Relaxed structures from a DFT study of Hf(NEtMe)4 adsorbed on Si(100)-(2×1), with one NH2 and one H on each dimer, and every NH2 on the same side of the row

They can include metastable forms and reference structures, such as a clean host or a free molecule. Learned potentials proposed many of the starting structures, and made any amorphous part.

A slab (C12H88HfN12Si112), relaxed in r2SCAN+rVV10 with the first 64 atoms held:
225
Lattice="15.3747 0 0 0 15.3747 0 0 0 35" pbc="T T F"
H 1.139 0 5.006
H 2.704 0 5.006
H 4.983 0 5.006
H 6.548 0 5.006
H 8.827 0 5.006
H 10.392 0 5.006
H 12.671 0 5.006
H 14.235 0 5.006
H 1.137 3.844 5
H 2.707 3.844 5
H 4.98 3.844 5
H 6.551 3.844 5
H 8.824 3.844 5
H 10.395 3.844 5
H 12.668 3.844 5
H 14.238 3.844 5
H 1.139 7.687 5.006
H 2.704 7.687 5.006
H 4.983 7.687 5.006
H 6.548 7.687 5.006
H 8.827 7.687 5.006
H 10.392 7.687 5.006
H 12.671 7.687 5.006
H 14.235 7.687 5.006
H 1.137 11.531 5
H 2.707 11.531 5
H 4.98 11.531 5
H 6.551 11.531 5
H 8.824 11.531 5
H 10.395 11.531 5
H 12.668 11.531 5
H 14.238 11.531 5
Si 0 0 5.928
Si 3.844 0 5.928
Si 7.687 0 5.928
Si 11.531 0 5.928
Si 0 3.844 5.928
Si 3.844 3.844 5.928
Si 7.687 3.844 5.928
Si 11.531 3.844 5.928
Si 0 7.687 5.928
Si 3.844 7.687 5.928
Si 7.687 7.687 5.928
Si 11.531 7.687 5.928
Si 0 11.531 5.928
Si 3.844 11.531 5.928
Si 7.687 11.531 5.928
Si 11.531 11.531 5.928
Si 0 1.922 7.287
Si 3.844 1.922 7.287
Si 7.687 1.922 7.287
Si 11.531 1.922 7.287
Si 0 5.766 7.287
Si 3.844 5.766 7.287
Si 7.687 5.766 7.287
Si 11.531 5.766 7.287
Si 0 9.609 7.287
Si 3.844 9.609 7.287
Si 7.687 9.609 7.287
Si 11.531 9.609 7.287
Si 0 13.453 7.287
Si 3.844 13.453 7.287
Si 7.687 13.453 7.287
Si 11.531 13.453 7.287
Si 1.923 1.955 8.645
Si 5.766 1.956 8.647
Si 9.609 1.954 8.644
Si 13.452 1.954 8.643
Si 1.923 5.735 8.645
Si 5.765 5.735 8.646
Si 9.609 5.733 8.643
Si 13.453 5.733 8.641
Si 1.923 9.642 8.646
Si 5.765 9.64 8.647
Si 9.609 9.642 8.644
Si 13.453 9.645 8.642
Si 1.923 13.419 8.644
Si 5.765 13.422 8.646
Si 9.609 13.422 8.643
Si 13.453 13.422 8.642
Si 1.922 -0.001 9.919
Si 5.766 0.001 9.924
Si 9.608 0.001 9.921
Si 13.452 -0.001 9.918
Si 1.927 7.688 9.924
Si 5.763 7.687 9.927
Si 9.609 7.687 9.918
Si 13.454 7.689 9.911
Si 1.923 3.845 10.083
Si 5.766 3.846 10.087
Si 9.608 3.844 10.083
Si 13.45 3.844 10.079
Si 1.924 11.53 10.086
Si 5.762 11.532 10.085
Si 9.608 11.533 10.082
Si 13.455 11.534 10.08
Si 7.689 -0.001 11.243
Si 7.69 7.682 11.238
Si 11.535 7.682 11.229
Si 15.372 7.685 11.229
Si -0.001 15.368 11.235
Si 3.842 15.37 11.24
Si 11.531 15.37 11.238
Si 3.844 7.683 11.255
Si 3.843 3.838 11.487
Si 7.689 3.836 11.486
Si 11.53 3.837 11.481
Si 15.371 3.835 11.475
Si 0 11.524 11.482
Si 3.843 11.518 11.492
Si 7.686 11.524 11.48
Si 11.533 11.527 11.477
Si 0.017 1.812 12.721
Si 3.861 1.812 12.732
Si 7.71 1.814 12.739
Si 11.551 1.812 12.728
Si 3.839 5.86 12.743
Si 7.692 5.864 12.73
Si 11.532 5.867 12.721
Si 15.368 5.865 12.71
Si 0.02 9.497 12.724
Si 7.706 9.5 12.724
Si 11.558 9.5 12.714
Si 7.688 13.55 12.727
Si 0 13.552 12.728
Si 3.841 13.551 12.729
Si 11.532 13.551 12.726
Si 3.864 9.497 12.755
Si 1.901 6.478 13.939
Si 5.771 6.475 13.947
Si 9.615 6.501 13.935
Si 13.452 6.485 13.934
Si 1.919 14.176 13.943
Si 5.764 14.168 13.94
Si 9.609 14.168 13.941
Si 13.452 14.174 13.941
Si 1.943 1.219 13.968
Si 5.792 1.207 13.971
Si 9.644 1.209 13.976
Si 13.482 1.216 13.97
Si 1.939 8.897 13.982
Si 5.807 8.891 13.987
Si 9.646 8.918 13.955
Si 13.482 8.9 13.966
H 1.85 5.921 15.325
H 5.789 5.935 15.345
H 13.456 5.945 15.333
H 9.64 5.976 15.337
H 1.918 13.641 15.343
H 5.765 13.635 15.341
H 9.612 13.631 15.341
H 13.451 13.637 15.34
N 2.045 1.806 15.607
N 5.91 1.761 15.621
N 9.797 1.767 15.623
N 13.615 1.789 15.612
N 5.988 9.437 15.631
N 2.03 9.473 15.624
N 9.793 9.522 15.584
N 13.611 9.472 15.61
H 10.028 2.747 15.735
H 2.32 2.775 15.712
H 6.046 2.758 15.739
H 13.864 2.764 15.721
H 13.859 10.447 15.722
H 10.115 10.478 15.671
H 2.349 10.424 15.754
H 6.13 10.429 15.77
H 5.151 1.476 16.229
H 9.018 1.55 16.235
H 1.233 1.631 16.188
H 12.827 1.583 16.214
H 1.211 9.312 16.198
H 12.825 9.261 16.213
H 8.979 9.395 16.174
H 3.913 4.447 16.338
H 3.91 7.06 16.335
H 5.314 9.094 16.304
H 7.836 3.681 16.629
H 7.471 5.397 16.791
C 7.974 4.555 17.286
H 9.046 4.797 17.294
H 8.075 7.443 17.288
C 3.749 4.562 17.427
C 3.825 6.958 17.429
H 2.661 4.705 17.546
H 2.75 6.995 17.66
H 3.612 2.431 17.761
N 4.435 5.74 17.924
H 4.294 7.835 17.884
H 7.947 9.066 17.929
H 5.232 3.095 18.032
C 4.163 3.289 18.15
C 8.061 8.012 18.225
H 10.223 8.142 18.312
H 7.527 2.237 18.536
H 9.905 2.99 18.529
N 7.421 4.33 18.607
C 9.393 7.815 18.943
N 6.899 7.627 19.014
Hf 6.076 5.765 19.15
C 7.832 3.07 19.194
H 3.955 3.367 19.221
H 9.534 6.758 19.183
H 6.123 9.572 19.327
C 9.332 2.96 19.458
H 9.43 8.381 19.877
C 6.455 8.69 19.897
H 9.566 2.016 19.954
H 7.286 2.935 20.134
H 9.676 3.78 20.093
H 3.287 5.345 20.42
H 5.612 8.355 20.509
H 7.242 9.028 20.587
N 5.295 5.487 21.021
C 3.885 5.339 21.331
H 7.965 4.885 21.373
H 7.772 6.642 21.444
H 3.685 4.4 21.87
C 7.569 5.708 21.975
H 3.527 6.159 21.974
C 6.083 5.533 22.239
H 5.922 4.611 22.822
H 8.128 5.728 22.911
H 5.73 6.358 22.882

A slab (H56N8Si112), relaxed in r2SCAN+rVV10 with the first 64 atoms held:
176
Lattice="15.3747 0 0 0 15.3747 0 0 0 28" pbc="T T F"
H 1.139 0 5.006
H 2.704 0 5.006
H 4.983 0 5.006
H 6.548 0 5.006
H 8.827 0 5.006
H 10.392 0 5.006
H 12.671 0 5.006
H 14.235 0 5.006
H 1.137 3.844 5
H 2.707 3.844 5
H 4.98 3.844 5
H 6.551 3.844 5
H 8.824 3.844 5
H 10.395 3.844 5
H 12.668 3.844 5
H 14.238 3.844 5
H 1.139 7.687 5.006
H 2.704 7.687 5.006
H 4.983 7.687 5.006
H 6.548 7.687 5.006
H 8.827 7.687 5.006
H 10.392 7.687 5.006
H 12.671 7.687 5.006
H 14.235 7.687 5.006
H 1.137 11.531 5
H 2.707 11.531 5
H 4.98 11.531 5
H 6.551 11.531 5
H 8.824 11.531 5
H 10.395 11.531 5
H 12.668 11.531 5
H 14.238 11.531 5
Si 0 0 5.928
Si 3.844 0 5.928
Si 7.687 0 5.928
Si 11.531 0 5.928
Si 0 3.844 5.928
Si 3.844 3.844 5.928
Si 7.687 3.844 5.928
Si 11.531 3.844 5.928
Si 0 7.687 5.928
Si 3.844 7.687 5.928
Si 7.687 7.687 5.928
Si 11.531 7.687 5.928
Si 0 11.531 5.928
Si 3.844 11.531 5.928
Si 7.687 11.531 5.928
Si 11.531 11.531 5.928
Si 0 1.922 7.287
Si 3.844 1.922 7.287
Si 7.687 1.922 7.287
Si 11.531 1.922 7.287
Si 0 5.766 7.287
Si 3.844 5.766 7.287
Si 7.687 5.766 7.287
Si 11.531 5.766 7.287
Si 0 9.609 7.287
Si 3.844 9.609 7.287
Si 7.687 9.609 7.287
Si 11.531 9.609 7.287
Si 0 13.453 7.287
Si 3.844 13.453 7.287
Si 7.687 13.453 7.287
Si 11.531 13.453 7.287
Si 1.922 1.955 8.644
Si 5.766 1.956 8.646
Si 9.609 1.956 8.645
Si 13.453 1.954 8.644
Si 1.922 5.734 8.643
Si 5.767 5.734 8.645
Si 9.608 5.734 8.644
Si 13.453 5.735 8.643
Si 1.922 9.641 8.644
Si 5.766 9.643 8.645
Si 9.609 9.641 8.644
Si 13.453 9.641 8.645
Si 1.921 13.42 8.643
Si 5.767 13.424 8.646
Si 9.607 13.423 8.645
Si 13.453 13.418 8.642
Si 1.92 -0.001 9.918
Si 5.769 0.003 9.925
Si 9.604 0.002 9.923
Si 1.922 7.687 9.921
Si 5.766 7.688 9.921
Si 9.61 7.688 9.921
Si 13.453 7.687 9.922
Si 13.454 15.372 9.917
Si 1.923 3.846 10.082
Si 5.77 3.845 10.085
Si 9.607 3.845 10.085
Si 13.454 3.846 10.082
Si 1.92 11.531 10.081
Si 5.764 11.534 10.084
Si 9.607 11.532 10.081
Si 13.452 11.53 10.083
Si 0.001 7.681 11.24
Si 3.844 7.683 11.238
Si 7.688 7.684 11.239
Si 11.532 7.681 11.241
Si -0.001 15.364 11.238
Si 3.842 15.369 11.234
Si 11.531 15.362 11.232
Si 7.688 0.009 11.253
Si 0.001 3.841 11.482
Si 3.846 3.839 11.479
Si 7.689 3.831 11.492
Si 11.532 3.843 11.479
Si 0.001 11.521 11.481
Si 3.84 11.523 11.482
Si 7.686 11.524 11.483
Si 11.527 11.519 11.48
Si 3.826 1.812 12.719
Si 11.537 1.811 12.709
Si 15.366 1.812 12.72
Si 3.843 5.864 12.727
Si 7.687 5.865 12.727
Si 11.534 5.864 12.733
Si 15.372 5.865 12.732
Si 0.02 9.498 12.728
Si 3.863 9.498 12.73
Si 7.708 9.499 12.731
Si 11.552 9.498 12.73
Si -0.001 13.546 12.728
Si 11.538 13.545 12.723
Si 3.838 13.551 12.725
Si 7.689 13.553 12.728
Si 7.685 1.817 12.765
Si 1.92 6.484 13.942
Si 5.764 6.485 13.94
Si 9.607 6.484 13.941
Si 1.92 14.176 13.943
Si 5.763 14.166 13.936
Si 9.615 14.166 13.937
Si 13.454 14.181 13.932
Si 1.898 1.22 13.969
Si 5.729 1.205 13.971
Si 9.642 1.205 13.97
Si 13.447 1.238 13.963
Si 13.452 6.483 13.951
Si 1.95 8.9 13.972
Si 5.794 8.901 13.971
Si 9.64 8.9 13.973
Si 13.484 8.898 13.972
H 1.925 5.949 15.341
H 5.765 5.949 15.34
H 9.606 5.949 15.341
H 1.924 13.64 15.342
H 5.763 13.637 15.34
H 9.613 13.639 15.342
H 13.45 13.64 15.331
H 13.453 5.957 15.35
N 13.423 1.989 15.522
N 5.527 1.739 15.624
N 1.757 1.816 15.602
N 9.855 1.751 15.619
N 2.079 9.472 15.615
N 5.922 9.471 15.616
N 9.769 9.469 15.616
N 13.62 9.472 15.614
H 1.495 2.79 15.691
H 2.331 10.446 15.726
H 6.178 10.443 15.729
H 10.037 10.438 15.733
H 13.853 10.45 15.725
H 5.406 2.733 15.767
H 9.901 2.753 15.762
H 12.565 1.9 16.051
H 14.231 1.855 16.116
H 2.553 1.636 16.202
H 12.844 9.248 16.225
H 1.287 9.269 16.213
H 5.131 9.268 16.215
H 8.978 9.271 16.217
H 9.262 1.343 16.328
H 6.174 1.381 16.314

The free adsorbate (C12H32HfN4), relaxed in r2SCAN+rVV10:
49
C12H32HfN4
Hf -0.251 -0.239 -0.301
C 3.662 -1.062 0.337
C 2.394 -1.877 0.088
N 1.446 -1.246 -0.814
C 1.86 -1.286 -2.202
H 4.204 -0.866 -0.589
H 3.408 -0.103 0.793
H 4.338 -1.595 1.01
H 1.901 -2.053 1.05
H 2.669 -2.87 -0.303
H 1.105 -0.815 -2.84
H 2.806 -0.756 -2.388
H 1.99 -2.32 -2.554
C 0.789 1.758 3.342
C -0.365 1.435 2.396
N -0.224 0.176 1.692
C -0.298 -0.985 2.559
H 1.738 1.763 2.801
H 0.865 1.024 4.146
H 0.647 2.738 3.801
H -1.308 1.437 2.972
H -0.459 2.234 1.654
H 0.582 -1.1 3.206
H -0.377 -1.903 1.963
H -1.187 -0.951 3.209
C 1.74 2.272 -0.712
C 0.462 2.554 -1.485
N -0.495 1.466 -1.412
C -1.653 1.746 -2.241
H 2.271 1.414 -1.128
H 1.533 2.062 0.342
H 2.408 3.134 -0.746
H 0.001 3.482 -1.105
H 0.718 2.759 -2.538
H -2.365 0.92 -2.204
H -1.369 1.894 -3.293
H -2.173 2.661 -1.917
C -3.418 -0.104 0.58
C -3.213 -1.267 -0.376
N -1.831 -1.448 -0.779
C -1.699 -2.602 -1.649
H -4.48 0.027 0.793
H -3.049 0.835 0.156
H -2.898 -0.271 1.525
H -3.839 -1.114 -1.272
H -3.592 -2.19 0.093
H -2.315 -2.497 -2.555
H -2.02 -3.528 -1.147
H -0.662 -2.739 -1.96
